Relaxed point defects in C (Fd-3m)

Each is one defect in a periodic cell, named by the atoms that it adds and removes. Nearby atoms may have rearranged, and its site needn't be the most stable one. Unless it was free, the lattice is the bulk crystal's, which may come from another functional.

Mn in place of one C atom (C127Mn, charge -3, atomic moments summing to 1.2 μB), loosely relaxed in r2SCAN:
128
Lattice="7.1207 -7.1207 0 7.1207 0 7.1207 0 -7.1207 7.1207" pbc="T T T"
C 4.881 -3.993 1.327
C 3.134 -2.246 1.329
C 6.575 -5.699 1.432
C 1.45 -0.593 1.488
C 5.767 -6.657 2.244
C 4.003 -4.896 2.224
C 2.224 -3.121 2.227
C 7.582 -8.486 2.253
C 6.679 -7.567 3.114
C 4.88 -5.795 3.132
C 8.455 -5.792 3.115
C 3.114 -4.008 3.112
C 6.682 -3.991 3.129
C 1.33 -2.252 3.14
C 4.899 -2.226 3.113
C 3.136 -0.44 3.134
C 7.577 -10.236 4.003
C 5.785 -8.454 4.007
C 9.345 -8.461 4.009
C 4.007 -6.668 4.002
C 7.565 -6.678 4.004
C 2.224 -4.891 3.998
C 5.78 -4.895 4.007
C 4.004 -3.116 4.003
C 6.677 -9.347 4.893
C 4.894 -7.565 4.893
C 8.455 -7.565 4.894
C 3.136 -5.791 4.872
C 6.674 -5.786 4.893
C 10.237 -5.787 4.892
C 1.33 -3.978 4.866
C 4.899 -4.005 4.893
C 8.456 -4.005 4.891
C 3.115 -2.223 4.894
C 6.682 -2.24 4.877
C 4.88 -0.436 4.874
C 7.582 -11.987 5.753
C 5.787 -10.237 5.786
C 9.346 -10.231 5.779
C 4.001 -8.454 5.787
C 7.565 -8.457 5.786
C 11.124 -8.456 5.782
C 2.243 -6.653 5.752
C 5.782 -6.675 5.785
C 9.344 -6.677 5.784
C 4.008 -4.891 5.781
C 7.564 -4.896 5.784
C 5.781 -3.118 5.782
C 1.454 -5.635 6.516
C 6.575 -0.534 6.575
C 6.68 -11.13 6.674
C 4.894 -9.347 6.673
C 8.455 -9.345 6.674
C 3.106 -7.564 6.676
C 6.676 -7.567 6.674
C 10.24 -7.567 6.673
C 4.893 -5.786 6.672
C 8.456 -5.786 6.671
C 12.02 -5.789 6.675
C 3.134 -3.986 6.678
C 6.675 -4.004 6.673
C 10.238 -4.008 6.673
C 4.881 -2.239 6.68
C 8.454 -2.223 6.676
C 9.365 -11.988 7.541
C 12.89 -8.469 7.544
Mn 7.649 -13.794 7.561
C 5.769 -12.003 7.583
C 4.005 -10.24 7.57
C 7.563 -10.24 7.563
C 11.126 -10.233 7.557
C 2.245 -8.485 7.587
C 5.783 -8.457 7.563
C 9.345 -8.456 7.563
C 3.995 -6.676 7.563
C 7.563 -6.676 7.563
C 11.128 -6.676 7.563
C 5.783 -4.895 7.563
C 9.346 -4.896 7.563
C 7.564 -3.112 7.564
C 8.454 -11.129 8.451
C 6.675 -9.347 8.455
C 10.238 -9.344 8.453
C 4.893 -7.567 8.455
C 8.456 -7.566 8.456
C 12.02 -7.563 8.452
C 3.106 -5.788 8.451
C 6.676 -5.785 8.454
C 10.239 -5.784 8.454
C 4.894 -4.005 8.455
C 8.455 -4.007 8.453
C 6.68 -2.221 8.453
C 11.122 -12.019 9.34
C 5.781 -10.234 9.346
C 9.339 -10.236 9.341
C 12.908 -10.235 9.341
C 4.008 -8.46 9.346
C 7.564 -8.456 9.342
C 11.127 -8.451 9.34
C 5.782 -6.677 9.342
C 9.344 -6.675 9.343
C 7.565 -4.895 9.341
C 9.363 -13.82 9.374
C 7.545 -12.004 9.363
C 10.233 -11.127 10.233
C 8.456 -9.347 10.236
C 12.018 -9.344 10.235
C 6.674 -7.565 10.235
C 10.237 -7.565 10.235
C 4.894 -5.786 10.234
C 8.456 -5.787 10.233
C 6.677 -4.005 10.233
C 11.127 -13.804 11.125
C 9.338 -12.021 11.125
C 12.906 -12.018 11.12
C 7.56 -10.236 11.124
C 11.124 -10.236 11.124
C 5.78 -8.457 11.12
C 9.338 -8.451 11.123
C 7.565 -6.674 11.124
C 12.018 -11.128 12.012
C 10.233 -9.345 12.014
C 8.455 -7.56 12.011
C 6.679 -5.785 12.014
C 12.888 -13.816 12.883
C 11.127 -12.022 12.907
C 9.339 -10.236 12.906
C 7.545 -8.469 12.884

Mn in place of one C atom (C127Mn, charge -2, atomic moments summing to 0.7 μB), loosely relaxed in r2SCAN:
128
Lattice="7.1207 -7.1207 0 7.1207 0 7.1207 0 -7.1207 7.1207" pbc="T T T"
C 4.881 -3.991 1.325
C 3.131 -2.244 1.328
C 6.578 -5.697 1.429
C 1.443 -0.587 1.48
C 5.767 -6.657 2.242
C 4.001 -4.895 2.223
C 2.222 -3.12 2.227
C 7.581 -8.482 2.251
C 6.678 -7.565 3.112
C 4.88 -5.792 3.128
C 8.454 -5.788 3.112
C 3.113 -4.007 3.11
C 6.681 -3.989 3.128
C 1.326 -2.25 3.137
C 4.897 -2.224 3.111
C 3.133 -0.439 3.132
C 7.575 -10.235 4.002
C 5.785 -8.453 4.004
C 9.344 -8.459 4.008
C 4.004 -6.667 3.999
C 7.563 -6.675 4.001
C 2.223 -4.89 3.996
C 5.781 -4.893 4.006
C 4.003 -3.115 4.002
C 6.675 -9.346 4.891
C 4.892 -7.565 4.892
C 8.454 -7.564 4.894
C 3.134 -5.79 4.871
C 6.674 -5.786 4.893
C 10.236 -5.785 4.893
C 1.327 -3.978 4.867
C 4.897 -4.005 4.895
C 8.456 -4.004 4.893
C 3.114 -2.222 4.895
C 6.681 -2.238 4.878
C 4.88 -0.437 4.879
C 2.246 -6.654 5.749
C 7.58 -11.987 5.753
C 5.785 -10.234 5.785
C 9.343 -10.229 5.778
C 4 -8.452 5.786
C 7.563 -8.456 5.783
C 11.121 -8.455 5.783
C 5.78 -6.675 5.783
C 9.343 -6.675 5.782
C 4.006 -4.892 5.78
C 7.563 -4.895 5.782
C 5.782 -3.117 5.781
C 1.459 -5.629 6.512
C 6.578 -0.537 6.581
C 6.677 -11.128 6.673
C 4.893 -9.346 6.672
C 8.454 -9.343 6.674
C 3.105 -7.562 6.675
C 6.673 -7.565 6.672
C 10.236 -7.564 6.674
C 4.893 -5.785 6.673
C 8.455 -5.784 6.673
C 12.019 -5.787 6.675
C 3.133 -3.985 6.678
C 6.674 -4.004 6.673
C 10.236 -4.005 6.673
C 4.881 -2.239 6.68
C 8.454 -2.224 6.677
C 9.365 -11.983 7.541
C 12.887 -8.472 7.547
Mn 7.645 -13.784 7.553
C 5.767 -12 7.58
C 4.004 -10.238 7.57
C 7.562 -10.238 7.562
C 11.124 -10.232 7.556
C 2.243 -8.485 7.585
C 5.781 -8.455 7.563
C 9.344 -8.455 7.563
C 3.994 -6.675 7.562
C 7.562 -6.675 7.563
C 11.127 -6.675 7.564
C 5.781 -4.894 7.563
C 9.343 -4.895 7.563
C 7.562 -3.112 7.564
C 8.453 -11.126 8.45
C 3.106 -5.787 8.45
C 6.674 -9.346 8.453
C 10.236 -9.345 8.453
C 4.892 -7.564 8.453
C 8.455 -7.565 8.452
C 12.02 -7.562 8.452
C 6.673 -5.785 8.453
C 10.236 -5.785 8.453
C 4.891 -4.004 8.453
C 8.454 -4.006 8.453
C 6.678 -2.222 8.453
C 11.119 -12.018 9.34
C 5.78 -10.232 9.344
C 9.34 -10.235 9.34
C 12.906 -10.237 9.34
C 4.006 -8.458 9.345
C 7.563 -8.455 9.343
C 11.125 -8.451 9.339
C 5.781 -6.675 9.343
C 9.343 -6.675 9.343
C 7.562 -4.895 9.343
C 9.364 -13.818 9.374
C 7.547 -11.997 9.364
C 10.232 -11.127 10.233
C 8.455 -9.346 10.233
C 12.016 -9.344 10.232
C 6.674 -7.565 10.234
C 10.237 -7.565 10.233
C 4.891 -5.785 10.233
C 8.454 -5.786 10.231
C 6.675 -4.003 10.233
C 11.124 -13.803 11.126
C 9.339 -12.019 11.125
C 12.906 -12.019 11.121
C 7.558 -10.235 11.124
C 11.122 -10.235 11.124
C 5.781 -8.456 11.121
C 9.34 -8.453 11.121
C 7.562 -6.674 11.125
C 12.017 -11.127 12.014
C 10.233 -9.343 12.014
C 8.454 -7.561 12.013
C 6.677 -5.785 12.015
C 12.887 -13.814 12.886
C 11.125 -12.019 12.907
C 9.34 -10.235 12.906
C 7.548 -8.473 12.885

Mn in place of one C atom (C127Mn, atomic moments summing to 1 μB), loosely relaxed in r2SCAN:
128
Lattice="7.1207 -7.1207 0 7.1207 0 7.1207 0 -7.1207 7.1207" pbc="T T T"
C 4.875 -3.983 1.332
C 3.136 -2.242 1.334
C 6.554 -5.659 1.449
C 1.457 -0.556 1.437
C 7.577 -8.479 2.239
C 5.758 -6.666 2.241
C 3.999 -4.894 2.224
C 2.228 -3.122 2.225
C 6.677 -7.565 3.112
C 4.879 -5.79 3.127
C 8.457 -5.787 3.116
C 3.115 -4.008 3.113
C 6.68 -3.989 3.127
C 1.333 -2.239 3.123
C 4.899 -2.224 3.115
C 3.131 -0.443 3.126
C 7.573 -10.235 4.003
C 5.787 -8.455 4.004
C 9.346 -8.459 4.005
C 4.004 -6.671 4.004
C 7.565 -6.677 4.001
C 2.226 -4.894 4.002
C 5.783 -4.895 4.005
C 4.004 -3.116 4.003
C 6.678 -9.347 4.891
C 4.898 -7.564 4.891
C 8.458 -7.565 4.893
C 3.132 -5.788 4.881
C 6.678 -5.785 4.891
C 10.237 -5.788 4.891
C 1.331 -3.993 4.882
C 4.899 -4.008 4.891
C 8.456 -4.007 4.891
C 3.115 -2.224 4.893
C 6.678 -2.242 4.88
C 4.879 -0.441 4.879
C 7.577 -11.994 5.768
C 5.785 -10.231 5.784
C 9.347 -10.231 5.78
C 4.01 -8.455 5.783
C 7.566 -8.455 5.781
C 11.119 -8.459 5.781
C 2.252 -6.667 5.765
C 5.788 -6.676 5.781
C 9.345 -6.676 5.784
C 4.012 -4.893 5.78
C 7.565 -4.897 5.783
C 5.782 -3.123 5.781
C 1.457 -5.676 6.569
C 6.554 -0.573 6.556
C 6.674 -11.117 6.675
C 4.897 -9.345 6.676
C 8.458 -9.343 6.672
C 3.128 -7.567 6.676
C 6.678 -7.566 6.672
C 10.235 -7.566 6.673
C 4.901 -5.786 6.671
C 8.456 -5.786 6.673
C 12.007 -5.784 6.674
C 3.134 -3.988 6.672
C 6.676 -4.008 6.673
C 10.237 -4.005 6.674
C 4.875 -2.247 6.675
C 8.46 -2.234 6.676
Mn 7.538 -13.797 7.563
C 5.751 -11.983 7.574
C 9.377 -11.987 7.553
C 4.003 -10.235 7.567
C 7.566 -10.232 7.562
C 11.124 -10.239 7.56
C 2.257 -8.486 7.574
C 5.788 -8.455 7.563
C 9.345 -8.455 7.564
C 12.873 -8.49 7.553
C 4.012 -6.675 7.564
C 7.566 -6.676 7.563
C 11.122 -6.675 7.564
C 5.786 -4.897 7.564
C 9.344 -4.897 7.563
C 7.566 -3.12 7.564
C 8.46 -11.117 8.451
C 6.677 -9.344 8.455
C 10.238 -9.346 8.451
C 4.9 -7.567 8.454
C 8.457 -7.566 8.454
C 12.007 -7.569 8.452
C 3.126 -5.785 8.452
C 6.678 -5.786 8.454
C 10.233 -5.786 8.455
C 4.898 -4.005 8.452
C 8.458 -4.009 8.455
C 6.675 -2.235 8.452
C 11.131 -12.017 9.343
C 5.782 -10.23 9.347
C 9.347 -10.232 9.344
C 12.907 -10.241 9.345
C 4.012 -8.458 9.348
C 7.565 -8.454 9.344
C 11.121 -8.457 9.345
C 5.786 -6.676 9.344
C 9.344 -6.676 9.345
C 7.565 -4.897 9.345
C 9.371 -13.806 9.363
C 7.561 -11.994 9.361
C 10.239 -11.127 10.232
C 8.456 -9.346 10.234
C 12.019 -9.346 10.233
C 6.677 -7.565 10.234
C 10.236 -7.564 10.236
C 4.897 -5.787 10.235
C 8.457 -5.785 10.235
C 6.68 -4.005 10.237
C 11.125 -13.802 11.123
C 9.346 -12.017 11.124
C 12.907 -12.018 11.123
C 7.562 -10.235 11.124
C 11.126 -10.236 11.124
C 5.783 -8.456 11.122
C 9.344 -8.456 11.123
C 7.565 -6.676 11.126
C 12.019 -11.127 12.015
C 10.238 -9.345 12.015
C 8.458 -7.564 12.013
C 6.679 -5.786 12.013
C 12.88 -13.806 12.884
C 11.12 -12.015 12.902
C 9.345 -10.24 12.902
C 7.561 -8.479 12.886

Mn in place of one C atom (C279Mn, charge +1, atomic moments summing to 1.9 μB), loosely relaxed in r2SCAN:
280
Lattice="0 -7.1207 10.681 -7.1207 -10.681 0 10.681 0 -7.1207" pbc="T T T"
Mn 4.005 -10.237 -6.676
C 9.316 -1.365 -6.681
C 4.894 -7.553 -5.786
C 6.676 -5.781 -5.785
C 8.453 -4.008 -5.785
C 8.443 -0.445 -5.786
C 2.985 -9.216 -5.656
C 2.196 -10.231 -4.866
C 4 -8.426 -4.866
C 5.785 -6.67 -4.894
C 7.565 -4.895 -4.894
C 5.783 -3.116 -4.895
C 9.344 -3.119 -4.894
C 7.561 -1.336 -4.895
C 3.115 -11.126 -3.994
C 1.31 -9.341 -3.98
C 4.894 -9.346 -3.994
C 6.674 -7.565 -4.006
C 3.109 -7.54 -3.981
C 4.894 -5.78 -4.003
C 6.674 -4.004 -4.005
C 4.894 -2.225 -4.005
C 8.455 -2.225 -4.006
C 6.672 -0.445 -4.004
C 2.223 -12.017 -3.112
C 0.434 -10.236 -3.104
C 4.005 -10.235 -3.11
C 2.22 -8.451 -3.103
C 5.785 -8.454 -3.112
C 0.443 -6.673 -3.113
C 4.004 -6.664 -3.104
C 7.564 -6.676 -3.116
C 2.225 -4.893 -3.114
C 5.785 -4.893 -3.114
C 4.004 -3.114 -3.114
C 7.565 -3.115 -3.116
C 5.785 -1.337 -3.115
C 3.114 -12.908 -2.222
C -2.222 -11.126 -2.227
C 1.332 -11.127 -2.22
C 4.895 -11.126 -2.221
C -0.45 -9.344 -2.219
C 3.113 -9.344 -2.22
C 1.332 -7.562 -2.219
C 4.894 -7.563 -2.222
C -0.446 -5.785 -2.224
C 3.114 -5.78 -2.219
C 6.674 -5.785 -2.227
C 1.335 -4.008 -2.226
C 4.895 -4.003 -2.224
C 8.454 -4.005 -2.227
C 3.114 -2.224 -2.225
C 6.676 -2.225 -2.225
C 2.223 -13.796 -1.336
C 0.444 -12.017 -1.333
C 4.004 -12.015 -1.335
C -1.335 -10.236 -1.333
C 2.223 -10.235 -1.333
C 5.785 -10.235 -1.334
C -3.105 -8.451 -1.339
C 0.443 -8.454 -1.331
C 4.003 -8.454 -1.333
C 7.564 -8.455 -1.338
C -1.333 -6.674 -1.335
C 2.224 -6.674 -1.331
C 5.783 -6.674 -1.336
C 0.446 -4.897 -1.335
C 4.006 -4.894 -1.334
C 7.564 -4.895 -1.338
C 2.227 -3.119 -1.336
C 5.787 -3.116 -1.335
C 4.009 -1.337 -1.336
C 6.669 -7.566 -0.451
C 8.453 -5.785 -0.451
C 3.114 -14.685 -0.449
C 1.334 -12.906 -0.444
C 4.895 -12.901 -0.45
C -3.994 -11.126 -0.445
C -0.445 -11.126 -0.443
C 3.114 -11.124 -0.445
C -2.221 -9.345 -0.444
C 1.334 -9.345 -0.443
C 4.892 -9.345 -0.445
C -0.445 -7.564 -0.443
C 3.113 -7.565 -0.443
C -3.981 -7.541 -0.45
C -2.221 -5.781 -0.446
C 1.335 -5.785 -0.443
C 4.894 -5.786 -0.444
C -0.446 -4.01 -0.445
C 3.118 -4.009 -0.444
C 6.676 -4.006 -0.446
C 1.335 -2.237 -0.444
C 4.9 -2.227 -0.445
C 0.445 -13.797 0.445
C 4.003 -13.785 0.434
C -1.333 -12.017 0.446
C 2.223 -12.014 0.444
C 5.785 -12.013 0.443
C -3.11 -10.236 0.445
C 0.445 -10.236 0.446
C 4.003 -10.235 0.445
C -1.333 -8.454 0.447
C 2.224 -8.455 0.446
C 5.78 -8.457 0.443
C -4.867 -8.426 0.44
C -3.105 -6.665 0.445
C 0.445 -6.676 0.447
C 4.004 -6.676 0.445
C 7.553 -6.675 0.433
C -1.334 -4.896 0.446
C 2.226 -4.898 0.447
C 5.786 -4.897 0.444
C 9.344 -4.895 0.441
C 0.445 -3.121 0.445
C 4.017 -3.126 0.446
C 2.255 -1.364 0.451
C 1.334 -14.687 1.335
C -3.98 -12.932 1.341
C -0.444 -12.907 1.335
C 3.113 -12.901 1.332
C -2.22 -11.126 1.336
C 1.334 -11.124 1.335
C 4.893 -11.125 1.334
C -3.994 -9.345 1.335
C -0.444 -9.345 1.336
C 3.113 -9.345 1.335
C 6.669 -9.349 1.331
C -2.222 -7.563 1.336
C 1.335 -7.566 1.336
C 4.892 -7.567 1.334
C 8.43 -7.571 1.309
C -0.444 -5.786 1.336
C 3.115 -5.788 1.336
C 6.671 -5.786 1.332
C 10.235 -5.786 1.323
C 1.336 -4.011 1.337
C 4.9 -4.011 1.336
C -0.445 -2.237 1.335
C -5.655 -11.256 1.465
C 4.01 -15.547 2.196
C -1.333 -13.797 2.225
C 2.223 -13.792 2.223
C -3.104 -12.02 2.23
C 0.444 -12.014 2.224
C 4.003 -12.014 2.224
C -1.333 -10.235 2.226
C 2.224 -10.236 2.225
C 5.781 -10.237 2.224
C -3.112 -8.454 2.227
C 0.445 -8.456 2.226
C 4.003 -8.457 2.225
C 7.553 -8.461 2.22
C -1.334 -6.675 2.226
C 2.225 -6.677 2.226
C 5.783 -6.677 2.223
C 9.315 -6.681 2.195
C 0.445 -4.898 2.227
C 4.007 -4.9 2.226
C 7.562 -4.895 2.223
C 2.23 -3.128 2.23
C -6.67 -12.046 2.254
C -4.866 -10.241 2.254
C 1.322 -16.467 3.115
C -0.448 -14.685 3.115
C 3.115 -14.674 3.115
C -5.781 -12.931 3.14
C -2.221 -12.909 3.118
C 1.332 -12.901 3.114
C 4.894 -12.901 3.114
C -3.981 -11.131 3.14
C -0.444 -11.124 3.115
C 3.114 -11.124 3.115
C 6.669 -11.13 3.114
C 8.43 -9.371 3.11
C -2.222 -9.345 3.117
C 1.335 -9.345 3.115
C 4.892 -9.346 3.114
C -0.445 -7.565 3.115
C 3.114 -7.567 3.115
C 6.669 -7.567 3.114
C -2.227 -5.786 3.116
C 1.335 -5.788 3.116
C 4.895 -5.788 3.115
C -0.446 -4.01 3.118
C 3.118 -4.012 3.118
C -1.337 -15.577 4.004
C 2.196 -15.547 4.009
C -3.114 -13.799 4.007
C 0.433 -13.785 4.004
C 4.004 -13.79 4.005
C -4.891 -12.02 4.017
C -1.334 -12.015 4.006
C 2.223 -12.013 4.004
C 5.783 -12.016 4.005
C -3.105 -10.236 4.016
C 0.445 -10.235 4.004
C 4.004 -10.236 4.005
C 7.553 -10.247 4.006
C -1.334 -8.455 4.005
C 2.225 -8.456 4.005
C 5.782 -8.458 4.005
C 0.445 -6.677 4.005
C 4.004 -6.677 4.004
C 7.559 -6.676 4.005
C -1.337 -4.898 4.006
C 2.226 -4.9 4.007
C 0.444 -3.127 4.016
C -0.45 -16.466 4.895
C -2.225 -14.687 4.895
C 1.31 -14.662 4.9
C -4.003 -12.909 4.899
C -0.45 -12.901 4.896
C 3.113 -12.9 4.896
C -2.22 -11.127 4.9
C 1.334 -11.124 4.894
C 4.893 -11.125 4.895
C -4.005 -9.345 4.898
C -0.445 -9.346 4.894
C 3.114 -9.346 4.894
C 6.67 -9.348 4.896
C -2.227 -7.565 4.893
C 1.335 -7.566 4.894
C 4.895 -7.566 4.893
C -0.446 -5.787 4.895
C 3.116 -5.787 4.895
C 1.336 -4.011 4.9
C -3.114 -15.577 5.783
C 0.433 -15.572 5.79
C -4.895 -13.797 5.786
C -1.338 -13.796 5.785
C 2.22 -13.784 5.79
C -3.115 -12.016 5.787
C 0.444 -12.014 5.784
C 4.004 -12.013 5.787
C -1.334 -10.237 5.784
C 2.225 -10.236 5.784
C 0.445 -8.457 5.783
C 4.006 -8.457 5.783
C -1.337 -6.676 5.782
C 2.226 -6.677 5.783
C 5.785 -6.676 5.784
C 0.444 -4.898 5.785
C -2.221 -16.466 6.67
C -4.003 -14.684 6.672
C -0.449 -14.683 6.678
C -2.225 -12.905 6.674
C 1.332 -12.902 6.678
C -4.007 -11.125 6.675
C -0.447 -11.13 6.67
C 3.114 -11.124 6.676
C -2.229 -9.349 6.671
C 1.335 -9.348 6.671
C -0.447 -7.567 6.67
C 3.117 -7.567 6.671
C 1.335 -5.786 6.671
C -3.105 -17.357 7.555
C -4.892 -15.573 7.554
C -1.336 -15.575 7.566
C -3.114 -13.794 7.563
C -1.336 -12.018 7.564
C -3.118 -10.238 7.563
C 0.444 -10.247 7.555
C -1.34 -8.46 7.553
C 2.226 -8.457 7.561
C 0.445 -6.676 7.56
C -3.981 -16.462 8.431
C -5.782 -14.661 8.431
C -0.451 -9.37 8.431
C 1.334 -7.565 8.444
C -2.222 -14.683 8.454
C -4.004 -12.902 8.452
C -2.229 -11.13 8.452
C -4.867 -17.351 9.317
C -4.892 -13.785 9.341
C -3.116 -12.016 9.344
C -1.34 -10.247 9.341
C 0.44 -8.485 9.317
C -5.657 -16.337 10.107
C -0.576 -7.696 10.106
